Relaxed structures: P63/mmc TaS2(0001) on Pm-3m ScF3(110)

12 cells of TaS2(0001) on 5 of ScF3(110), with [1-210] along [1-1-2]; the film is strained by +1.1% and −0.9% in the plane and −0.1% along its normal. The learned potential PET-MAD placed the film on the substrate, for up to three pairs of terminations. DFT then relaxed up to 6 Å on each side of the interface, with the rest of the substrate held and the rest of the film rigid, and the same atoms of each slab alone.

The slab of Pm-3m ScF3(110) alone (105 F and 35 Sc atoms), relaxed in r2SCAN+rVV10:
140
Lattice="-8.0631 5.7015 0 -4.0316 -11.403 0 0 0 33.6" pbc="T T F"
F -4.032 -10.686 6.57
F -8.063 -4.984 6.57
F -4.032 -4.984 6.57
F -8.063 0.717 6.57
F -4.032 0.717 6.57
Sc -4.026 -11.39 8.258
F -10.074 -5.936 8.287
F -6.043 -5.936 8.287
Sc -8.058 -5.689 8.258
Sc -4.026 -5.689 8.258
F -10.074 -0.234 8.287
F -6.043 -0.234 8.287
F -2.011 -0.234 8.287
Sc -8.058 0.013 8.258
Sc -4.026 0.013 8.258
F -8.064 -7.319 9.489
F -4.032 -7.319 9.489
F -8.064 -1.617 9.489
F -4.032 -1.617 9.489
F -8.064 4.084 9.489
F -4.03 -10.021 9.662
F -8.062 -4.319 9.662
F -4.03 -4.319 9.662
F -8.062 1.382 9.662
F -4.03 1.382 9.662
Sc -8.06 -8.549 11.049
Sc -4.029 -8.549 11.049
Sc -8.06 -2.848 11.049
Sc -4.029 -2.848 11.049
Sc -8.06 2.854 11.049
F -6.045 -8.553 11.074
F -10.076 -2.851 11.074
F -6.045 -2.851 11.074
F -2.013 -2.851 11.074
F -6.045 2.85 11.074
F -4.032 -9.978 12.465
F -8.063 -7.127 12.465
F -4.032 -7.127 12.465
F -8.063 -4.276 12.465
F -4.032 -4.276 12.465
F -8.063 -1.425 12.465
F -4.032 -1.425 12.465
F -8.063 1.425 12.465
F -4.032 1.425 12.465
F -8.063 4.276 12.465
F -10.079 -5.702 13.891
Sc -8.063 -5.702 13.891
F -6.047 -5.702 13.891
Sc -4.032 -5.702 13.891
F -2.016 -5.702 13.891
Sc -8.063 0 13.891
F -6.047 0 13.891
Sc -4.032 0 13.891
F -2.016 0 13.891
Sc 0 0 13.891
F -4.032 -9.978 15.316
F -8.063 -7.127 15.316
F -4.032 -7.127 15.316
F -8.063 -4.276 15.316
F -4.032 -4.276 15.316
F -8.063 -1.425 15.316
F -4.032 -1.425 15.316
F -8.063 1.425 15.316
F -4.032 1.425 15.316
F -8.063 4.276 15.316
F -6.047 -8.552 16.741
Sc -4.032 -8.552 16.741
F -10.079 -2.851 16.741
Sc -8.063 -2.851 16.741
F -6.047 -2.851 16.741
Sc -4.032 -2.851 16.741
F -2.016 -2.851 16.741
Sc -8.063 2.851 16.741
F -6.047 2.851 16.741
Sc -4.032 2.851 16.741
F -4.032 -9.978 18.167
F -8.063 -7.127 18.167
F -4.032 -7.127 18.167
F -8.063 -4.276 18.167
F -4.032 -4.276 18.167
F -8.063 -1.425 18.167
F -4.032 -1.425 18.167
F -8.063 1.425 18.167
F -4.032 1.425 18.167
F -8.063 4.276 18.167
F -10.079 -5.702 19.592
Sc -8.063 -5.702 19.592
F -6.047 -5.702 19.592
Sc -4.032 -5.702 19.592
F -2.016 -5.702 19.592
Sc -8.063 0 19.592
F -6.047 0 19.592
Sc -4.032 0 19.592
F -2.016 0 19.592
Sc 0 0 19.592
F -4.032 -9.978 21.017
F -8.063 -7.127 21.017
F -4.032 -7.127 21.017
F -8.063 -4.276 21.017
F -4.032 -4.276 21.017
F -8.063 -1.425 21.017
F -4.032 -1.425 21.017
F -8.063 1.425 21.017
F -4.032 1.425 21.017
F -8.063 4.276 21.017
F -6.047 -8.538 22.376
Sc -4.033 -8.548 22.434
Sc -8.06 -2.851 22.434
F -6.045 -2.898 22.383
Sc -4.031 -2.851 22.423
F -10.078 -2.83 22.407
F -2.017 -2.793 22.381
F -6.047 2.809 22.409
Sc -4.029 2.848 22.434
Sc -8.065 2.853 22.434
F -4.049 -9.893 23.914
F -8.085 -7.236 23.936
F -8.097 -4.163 23.939
F -3.948 -4.186 23.91
F -7.989 -1.534 23.935
F -4.114 -1.549 23.935
F -8.171 1.523 23.923
F -3.96 1.536 23.939
F -8.008 4.151 23.949
F -4.06 -7.257 23.955
F -6.045 -5.686 24.982
F -2.02 -0.086 25.005
F -6.049 0.108 25.006
F -10.08 -5.7 25.074
F -10.079 -0.126 25.066
Sc -8.06 -5.701 25.213
Sc -4.03 -5.684 25.21
Sc -8.062 0.005 25.214
Sc -4.036 -0.017 25.204
Sc -0.006 0.005 25.215
F -4.076 -11.24 27.026
F -8.013 -5.726 27.029
F -4.066 -5.447 27.011
F -4.042 -0.117 27.018
F -8.035 0.065 27.03
